Relaxed crystal structures

EuCuOSe (P4/nmm), relaxed in r2SCAN:
{"group": "P4/nmm", "origin": 2, "cell": {"a": 3.964, "c": 8.946}, "sites": [["Eu", "2c", 0.25, 0.25, 0.372], ["Cu", "2a", 0.75, 0.25, 0], ["O", "2b", 0.75, 0.25, 0.5], ["Se", "2c", 0.25, 0.25, 0.8338]]}

YCuAsP (P4/nmm), relaxed in r2SCAN:
{"group": "P4/nmm", "origin": 2, "cell": {"a": 3.811, "c": 9.779}, "sites": [["Y", "2c", 0.25, 0.25, 0.2589], ["Cu", "2a", 0.75, 0.25, 0], ["As", "2b", 0.75, 0.25, 0.5], ["P", "2c", 0.25, 0.25, 0.8506]]}

Pd2PtCu (P4/nmm), relaxed in r2SCAN:
{"group": "P4/nmm", "origin": 2, "cell": {"a": 3.841, "c": 7.733}, "sites": [["Pt", "2a", 0.75, 0.25, 0], ["Pd", "2b", 0.75, 0.25, 0.5], ["Cu", "2c", 0.25, 0.25, 0.2488], ["Pd", "2c", 0.25, 0.25, 0.7485]]}

Pd5PtCu2 (P4/nmm), relaxed in r2SCAN:
{"group": "P4/nmm", "origin": 2, "cell": {"a": 3.844, "c": 15.36}, "sites": [["Pt", "2a", 0.75, 0.25, 0], ["Pd", "2b", 0.75, 0.25, 0.5], ["Pd", "4f", 0.75, 0.25, 0.2506], ["Cu", "2c", 0.25, 0.25, 0.1251], ["Cu", "2c", 0.25, 0.25, 0.3751], ["Pd", "2c", 0.25, 0.25, 0.8736], ["Pd", "2c", 0.25, 0.25, 0.6252]]}
